Relaxed point defects in AgZn2BO4 (P21/c)

Each is one defect in a periodic cell, named by the atoms that it adds and removes. Nearby atoms may have rearranged, and its site needn't be the most stable one. Unless it was free, the lattice is the bulk crystal's, which may come from another functional.

Zn in place of one B atom (Ag8B7O32Zn17, charge -1), loosely relaxed in r2SCAN:
64
Lattice="8.3956 -4.9511 0.1071 8.3956 4.9511 0.1071 2.9232 0 10.6593" pbc="T T T"
Ag 8.326 -2.42 0.114
O 5.999 1.729 0.108
O 10.328 -1.798 0.204
Ag 3.745 1.58 0.302
Ag 7.079 3.547 0.515
O 2.478 0.468 1.897
Zn 6.366 1.177 1.921
Zn 10.675 3.522 1.871
Zn 14.639 1.161 1.99
Zn 10.507 -1.262 2.061
O 16.17 -0.035 2.134
Zn 9.159 -3.763 2.281
O 8.066 0.492 2.518
O 10.436 0.591 2.574
B 9.219 1.225 2.645
O 12.157 -2.02 2.838
O 6.217 -2.124 2.94
B 5.056 -1.377 2.911
O 5.141 -0.003 2.874
O 13.388 0 2.931
O 9.224 2.583 2.86
B 13.346 -1.385 2.998
O 6.07 2.798 3.128
O 12.229 2.963 3.065
O 9.343 -2.228 3.314
Zn 3.508 1.1 3.414
Zn 7.772 3.654 3.582
Zn 7.802 -1.185 3.658
Zn 11.945 1.169 3.675
Ag 9.79 -4.706 5.328
O 3.48 0.769 5.312
Ag 5.66 0.22 5.372
O 16.192 -0.585 5.48
O 7.739 -0.479 5.468
Ag 9.839 0.038 5.462
Ag 14.055 0.026 5.494
O 11.91 0.635 5.517
Zn 11.998 -3.697 7.28
Zn 16.17 -1.186 7.324
Zn 7.744 -1.148 7.27
Zn 11.973 1.249 7.342
O 7.626 -3.02 7.759
O 13.662 2.053 7.843
O 7.6 1.976 7.916
O 13.629 -2.881 7.966
O 10.596 -2.528 7.973
B 6.386 1.329 7.98
B 14.798 1.307 7.993
O 10.606 2.393 8.116
B 10.583 -1.166 8.188
O 3.359 -0.454 8.211
O 14.784 -0.056 8.242
O 6.353 -0.037 8.152
B 10.601 3.763 8.194
O 9.364 -0.526 8.26
O 17.789 -0.523 8.257
O 11.737 -0.449 8.35
Zn 9.188 -3.657 8.773
Zn 4.982 -1.258 8.922
Zn 9.171 1.29 8.925
Zn 13.418 -1.193 9.055
Ag 7.354 -2.414 10.641
O 9.292 -3.226 10.664
O 13.748 2.99 10.717

B in place of one O atom (Ag8B9O31Zn16, charge +1), loosely relaxed in r2SCAN:
64
Lattice="8.3956 -4.9511 0.1071 8.3956 4.9511 0.1071 2.9232 0 10.6593" pbc="T T T"
O 6.178 1.744 0.119
Ag 8.296 2.418 0.125
Ag 8.389 -2.478 0.178
Ag 12.585 2.248 0.214
O 10.431 2.96 0.152
Ag 12.513 -2.514 0.307
O 10.461 -1.744 0.37
Zn 6.207 1.122 1.958
Zn 14.632 1.079 1.963
Zn 10.395 3.597 1.993
O 1.883 0.532 2.244
Zn 10.436 -1.39 2.255
O 7.892 0.344 2.532
B 9.039 -3.861 2.621
O 16.299 0.322 2.618
O 13.218 -0.106 2.687
B 9.022 1.093 2.738
B 4.852 -1.405 2.826
O 10.227 0.438 2.844
O 9.004 2.471 2.842
O 12.043 2.885 2.826
O 6.002 -2.141 2.901
O 4.862 -0.02 2.876
O 9.003 -2.538 3.014
B 13.209 -1.456 3.019
O 5.981 2.784 3.042
O 12.006 -2.104 3.218
Zn 3.287 0.967 3.63
Zn 11.915 1.109 3.597
Zn 7.633 3.622 3.608
Zn 7.607 -1.321 3.655
Ag 9.688 -4.75 5.226
O 7.638 -0.486 5.402
Ag 9.786 0.068 5.445
Ag 5.616 0.569 5.43
O 16.039 -0.649 5.541
Ag 13.971 -0.094 5.507
O 11.937 0.623 5.468
B 3.366 0.212 5.833
O 3.311 -0.6 6.934
Zn 12.502 -3.04 7.055
Zn 7.848 -1.095 7.211
Zn 12.146 1.261 7.27
Zn 16.165 -1.155 7.404
B 10.597 3.717 7.698
O 7.747 -2.928 7.862
O 10.818 -2.487 7.859
O 7.739 1.965 7.923
O 13.772 2.098 7.939
O 10.705 2.399 7.96
O 17.929 -0.475 8.143
B 14.936 1.374 8.099
B 10.742 -1.126 8.15
O 9.511 -0.517 8.197
B 6.534 1.367 8.19
O 6.496 -0.015 8.281
O 13.795 -2.825 8.442
O 11.887 -0.394 8.367
O 14.924 0.029 8.407
Zn 9.383 -3.604 8.756
Zn 9.309 1.281 8.922
Zn 5.352 -1.287 9.036
Zn 13.518 -0.997 9.29
O 9.251 -3.25 10.657

B in place of one O atom (Ag8B9O31Zn16, charge +3), loosely relaxed in r2SCAN:
64
Lattice="8.3956 -4.9511 0.1071 8.3956 4.9511 0.1071 2.9232 0 10.6593" pbc="T T T"
O 6.277 -3.052 0.13
Ag 8.377 -2.438 0.244
Zn 10.664 -0.906 1.673
Zn 6.212 1.368 1.929
Zn 10.43 3.798 1.865
Zn 14.615 1.228 2.017
O 1.83 0.636 2.538
O 13.151 0.134 2.599
O 11.999 -1.91 2.727
O 10.237 0.598 2.705
B 13.201 -1.219 2.815
O 16.246 0.496 2.796
O 7.86 0.646 2.753
B 9.073 1.319 2.767
O 9.078 2.682 2.844
O 12.015 3.129 2.916
O 5.975 -2.032 3.038
B 4.838 -1.255 2.968
O 5.945 3.017 2.976
B 9.015 -3.895 3.073
O 4.998 0.14 3.147
Zn 3.413 1.298 3.445
Zn 7.463 -0.985 3.501
Zn 11.852 1.307 3.619
Zn 7.628 3.678 3.688
B 8.866 -2.807 4.45
O 8.389 -1.791 5.072
Ag 5.424 0.089 5.378
O 12.137 0.753 5.421
O 11.425 -3.508 5.471
Ag 11.646 -1.32 5.461
Ag 14.186 0.159 5.497
O 16.152 -0.662 5.632
Ag 9.492 -4.439 5.733
Zn 7.895 -1.314 7.23
Zn 12.003 1.243 7.278
Zn 11.966 -3.641 7.366
O 6.339 -0.12 7.403
Zn 16.179 -1.256 7.49
B 6.436 1.266 7.713
O 13.693 -2.934 7.834
O 7.697 -3.097 7.864
O 3.461 -0.511 7.915
O 13.722 1.954 7.906
O 9.423 -0.507 8.016
O 7.636 1.856 7.953
B 14.864 1.225 8.105
O 10.645 2.383 8.061
B 10.666 3.751 8.061
B 10.612 -1.178 8.201
O 17.882 -0.484 8.177
O 10.638 -2.552 8.26
O 11.759 -0.437 8.331
O 14.873 -0.113 8.431
Zn 5.072 -1.269 8.692
Zn 13.398 -1.257 8.935
Zn 9.261 1.215 8.88
Zn 9.209 -3.73 9
Ag 7.157 -2.31 10.681
O 9.21 1.716 10.735
Ag 7.073 2.285 10.677
Ag 11.363 2.453 10.689
O 13.478 3.288 10.682
O 13.382 -1.88 10.774

B in place of one O atom (Ag8B9O31Zn16, charge -1), loosely relaxed in r2SCAN:
64
Lattice="8.3956 -4.9511 0.1071 8.3956 4.9511 0.1071 2.9232 0 10.6593" pbc="T T T"
O 6.258 -3.206 0.1
Ag 8.427 -2.538 0.118
O 10.503 -1.724 0.208
Ag 12.568 2.298 0.187
O 10.514 2.932 0.16
Zn 6.336 1.207 1.827
Zn 10.481 3.659 1.95
Zn 14.726 1.195 2.04
Zn 10.499 -1.279 2.057
O 1.928 0.605 2.125
O 4.877 -0.028 2.165
B 9.133 -3.759 2.587
B 4.906 -1.317 2.629
O 7.975 0.449 2.559
O 16.378 0.439 2.695
B 9.124 1.178 2.743
O 12.168 -2.043 2.773
B 13.349 -1.349 2.849
O 13.338 0.033 2.777
O 10.331 0.513 2.754
O 9.104 -2.413 2.916
O 6.053 -2.02 2.911
O 9.124 2.545 2.915
O 6.132 2.909 2.869
O 12.09 2.987 2.91
Zn 3.523 1.033 3.302
Zn 7.687 -1.251 3.616
Zn 11.965 1.21 3.632
Zn 7.74 3.708 3.645
Ag 5.683 0.419 5.303
B 3.54 0.733 5.311
O 7.725 -0.551 5.412
Ag 9.808 -4.521 5.458
Ag 9.842 0.024 5.456
Ag 14.055 0.001 5.49
O 11.949 0.634 5.463
O 16.173 -0.567 5.552
Zn 7.731 -1.165 7.233
Zn 12.003 1.266 7.28
Zn 11.996 -3.844 7.421
Zn 16.188 -1.188 7.369
O 7.633 -3 7.859
O 7.575 1.936 7.878
O 13.666 2.06 7.907
O 10.58 2.424 7.931
B 14.81 1.313 8.047
O 9.397 -0.54 8.142
B 6.382 1.274 8.109
B 10.618 -1.169 8.247
O 13.603 -2.99 8.251
O 10.693 -2.542 8.26
O 6.435 -0.094 8.307
O 14.781 -0.049 8.258
B 10.548 3.756 8.288
O 17.728 -0.556 8.417
O 11.745 -0.391 8.362
O 3.275 -0.484 8.53
Zn 9.195 1.268 8.804
Zn 9.192 -3.671 8.886
Zn 5.012 -1.247 8.943
Zn 13.393 -1.182 9.036
O 9.226 1.812 10.645
Ag 11.345 2.334 10.738
Ag 15.513 -2.46 10.809

B in place of one O atom (Ag8B9O31Zn16, charge -3), loosely relaxed in r2SCAN:
64
Lattice="8.3956 -4.9511 0.1071 8.3956 4.9511 0.1071 2.9232 0 10.6593" pbc="T T T"
O 6.252 -3.266 0.121
O 6.666 1.519 0.097
Ag 8.13 -2.234 0.242
O 10.101 -1.522 0.247
Ag 12.606 2.279 0.226
Zn 6.39 1.209 1.972
Zn 10.607 3.569 1.964
O 2.103 0.475 2.128
O 12.349 -1.929 2.181
Zn 10.256 -1.308 2.168
Zn 14.916 1.356 2.19
O 10.399 0.671 2.498
B 13.47 -1.226 2.588
O 4.905 0.167 2.597
O 16.54 0.37 2.553
O 13.439 0.15 2.683
B 9.351 -3.919 2.753
B 5.01 -1.186 2.781
O 8.036 0.594 2.817
B 9.206 1.286 2.811
O 6.196 3.021 2.815
O 6.222 -1.834 2.881
O 12.245 3.009 2.931
O 9.262 2.641 3.087
Zn 11.974 1.196 3.536
Zn 3.322 1.397 3.469
B 9.502 -2.538 3.717
Zn 7.79 3.74 3.668
Zn 7.955 -1.174 3.907
Ag 10.878 -1.32 4.924
Ag 8.49 -3.619 5.326
O 3.672 0.762 5.265
Ag 5.648 0.24 5.38
O 11.965 0.615 5.373
Ag 13.926 -0.179 5.505
O 7.594 -0.292 5.599
O 15.933 -0.811 5.655
Zn 11.945 -3.711 7.173
Zn 7.71 -1.177 7.228
Zn 11.909 1.247 7.17
Zn 16.098 -1.248 7.49
O 10.487 2.385 7.847
O 7.546 -3.012 7.935
O 13.572 1.984 7.934
O 10.582 -2.598 8.035
B 10.546 -1.223 8.113
O 3.297 -0.509 8.145
O 11.703 -0.484 8.139
B 14.728 1.276 8.135
B 10.526 3.74 8.103
O 13.549 -2.988 8.151
O 9.34 -0.581 8.198
O 17.726 -0.542 8.324
B 6.305 1.269 8.275
O 6.401 -0.083 8.43
O 14.741 -0.071 8.425
O 7.487 2.031 8.43
Zn 9.182 -3.686 8.898
Zn 4.924 -1.264 8.873
Zn 9.259 1.197 8.931
Zn 13.267 -1.2 9.075
Ag 15.459 -2.422 10.732
Ag 11.611 2.052 10.741
O 13.52 2.965 10.768

B in place of one O atom (Ag8B9O31Zn16, charge +2, atomic moments summing to 0.7 μB), loosely relaxed in r2SCAN:
64
Lattice="8.3956 -4.9511 0.1071 8.3956 4.9511 0.1071 2.9232 0 10.6593" pbc="T T T"
O 6.214 1.811 0.129
Ag 8.326 2.492 0.135
Ag 8.381 -2.511 0.167
Ag 12.603 2.268 0.231
O 10.475 2.998 0.204
Ag 12.539 -2.499 0.282
O 10.457 -1.825 0.344
Zn 6.274 1.145 1.939
Zn 14.656 1.075 1.955
Zn 10.43 3.545 2.06
Zn 10.434 -1.387 2.214
O 7.925 0.329 2.524
O 1.89 0.437 2.505
O 16.322 0.319 2.613
B 9.051 -3.883 2.718
O 13.26 -0.093 2.696
B 9.05 1.08 2.749
O 10.262 0.432 2.82
O 6.041 -2.156 2.891
B 4.895 -1.417 2.855
O 4.936 -0.024 2.872
O 9.019 2.453 2.894
O 12.071 2.902 2.947
B 13.242 -1.437 3.023
O 9.047 -2.551 3.078
O 5.989 2.768 3.096
O 12.024 -2.071 3.185
Zn 3.423 1.026 3.553
Zn 11.934 1.087 3.622
Zn 7.656 3.623 3.633
Zn 7.628 -1.318 3.651
Ag 9.619 -4.441 5.321
O 7.616 -0.477 5.4
Ag 9.771 0.052 5.445
Ag 5.61 0.558 5.357
Ag 13.97 -0.093 5.522
O 11.924 0.571 5.487
O 16.06 -0.611 5.55
B 3.384 0.17 5.793
O 3.298 -0.689 6.79
Zn 12.389 -2.971 7.021
Zn 7.819 -1.104 7.206
Zn 12.133 1.225 7.279
Zn 16.138 -1.161 7.403
B 10.575 3.68 7.648
O 7.712 -2.947 7.83
O 10.708 -2.484 7.766
O 7.726 1.962 7.939
O 17.944 -0.45 8.038
O 13.735 2.082 7.99
O 10.697 2.389 7.969
B 10.67 -1.132 8.136
B 6.502 1.374 8.112
B 14.903 1.356 8.111
O 9.453 -0.511 8.229
O 6.421 -0.003 8.198
O 13.775 -2.778 8.256
O 11.837 -0.444 8.364
O 14.901 0.012 8.427
Zn 9.325 -3.623 8.76
Zn 9.291 1.286 8.949
Zn 5.371 -1.285 9.065
Zn 13.485 -1.022 9.281
O 9.25 -3.266 10.648

B in place of one O atom (Ag8B9O31Zn16, charge -2, atomic moments summing to 0.7 μB), loosely relaxed in r2SCAN:
64
Lattice="8.3956 -4.9511 0.1071 8.3956 4.9511 0.1071 2.9232 0 10.6593" pbc="T T T"
O 6.212 -3.271 0.103
Ag 8.165 -2.335 0.239
Ag 12.57 2.326 0.183
O 10.161 -1.656 0.284
Zn 6.392 1.186 1.885
Zn 10.617 3.52 1.996
Zn 14.885 1.248 2.133
Zn 10.247 -1.356 2.189
O 12.28 -2.005 2.335
O 2.094 0.376 2.448
O 10.408 0.615 2.505
O 4.968 0.069 2.584
O 16.519 0.285 2.552
B 13.431 -1.293 2.653
O 13.408 0.081 2.692
O 8.034 0.543 2.702
B 5.04 -1.289 2.794
B 9.21 1.235 2.771
O 6.17 2.947 2.818
B 9.273 -3.996 2.854
O 6.241 -1.946 2.902
O 12.257 2.945 2.982
O 9.245 2.579 3.076
Zn 3.533 1.287 3.404
Zn 11.963 1.123 3.59
B 9.341 -2.561 3.688
Zn 7.766 3.662 3.687
Zn 7.849 -1.105 3.854
Ag 10.561 -1.35 5.048
O 12.339 -3.229 5.333
Ag 5.828 0.811 5.341
O 11.895 0.456 5.392
Ag 8.608 -3.577 5.492
Ag 13.871 -0.327 5.538
O 15.94 -0.781 5.64
O 7.482 -0.328 5.559
Zn 12.003 -3.634 7.173
Zn 7.715 -1.147 7.222
Zn 11.941 1.187 7.157
Zn 16.092 -1.256 7.471
O 10.53 2.384 7.79
O 7.568 -3.028 7.865
O 3.355 -0.504 7.892
O 13.585 1.972 7.922
B 10.562 3.75 7.964
O 10.594 -2.59 8.071
B 14.744 1.267 8.117
O 13.555 -2.992 8.243
B 10.555 -1.214 8.157
O 9.346 -0.567 8.183
O 11.707 -0.472 8.243
O 17.771 -0.524 8.22
B 6.326 1.269 8.283
O 6.41 -0.091 8.395
O 7.507 2.027 8.39
O 14.767 -0.069 8.452
Zn 4.914 -1.257 8.815
Zn 9.181 -3.703 8.884
Zn 9.281 1.231 8.87
Zn 13.298 -1.193 9.126
O 9.49 1.668 10.702
Ag 11.511 2.257 10.726
Ag 15.459 -2.427 10.779
O 13.479 3.065 10.763

B in place of one Zn atom (Ag8B9O32Zn15, charge +1), loosely relaxed in r2SCAN:
64
Lattice="8.3956 -4.9511 0.1071 8.3956 4.9511 0.1071 2.9232 0 10.6593" pbc="T T T"
Ag 4.213 -2.301 0.055
Ag 8.456 2.492 0.119
O 10.508 -1.856 0.184
O 10.543 3.32 0.25
Zn 6.403 1.233 1.886
Zn 14.695 1.293 1.94
Zn 10.479 -1.275 1.995
Zn 10.507 3.782 2.135
O 13.291 0.12 2.588
O 4.952 0.192 2.663
O 10.194 -4.207 2.78
B 5.083 -1.155 2.846
B 13.313 -1.244 2.809
O 7.946 0.209 2.812
O 9.014 2.441 2.846
O 6.081 2.985 2.801
B 8.953 -3.596 2.862
O 12.101 -1.901 2.941
O 10.32 0.469 2.851
O 16.239 0.578 2.858
B 9.087 1.059 2.856
O 12.317 3.037 2.943
O 8.835 -2.17 2.993
O 6.366 -1.761 2.951
B 7.695 -1.227 3.491
Zn 12.014 1.23 3.635
Zn 3.529 1.279 3.571
Zn 7.691 3.711 3.623
O 7.713 -1.055 4.916
Ag 10.019 -0.456 5.258
O 3.467 0.554 5.343
Ag 5.477 -0.437 5.389
O 12.037 0.594 5.448
Ag 14.094 -0.071 5.533
Ag 9.802 4.848 5.471
O 16.148 -0.785 5.602
Zn 7.773 -1.306 6.953
Zn 11.981 -3.765 7.275
Zn 11.992 1.232 7.271
Zn 16.178 -1.232 7.483
O 7.607 -3.034 7.823
O 9.385 -0.507 7.81
O 6.341 -0.146 7.773
O 13.627 -2.965 7.928
O 10.574 -2.576 7.922
B 6.383 1.245 7.872
B 10.573 -1.205 8.014
O 7.582 1.895 8.019
O 13.627 1.997 8.016
O 10.604 2.392 7.982
B 14.792 1.272 8.096
B 10.598 3.75 8.224
O 3.357 -0.469 8.269
O 11.699 -0.481 8.314
O 14.79 -0.086 8.342
O 17.779 -0.553 8.416
Zn 9.252 1.184 8.807
Zn 9.183 -3.662 8.857
Zn 5.051 -1.225 8.881
Zn 13.367 -1.264 8.984
O 9.201 -3.011 10.693
Ag 11.33 -2.456 10.72
O 9.304 1.681 10.676
Ag 7.162 2.391 10.697
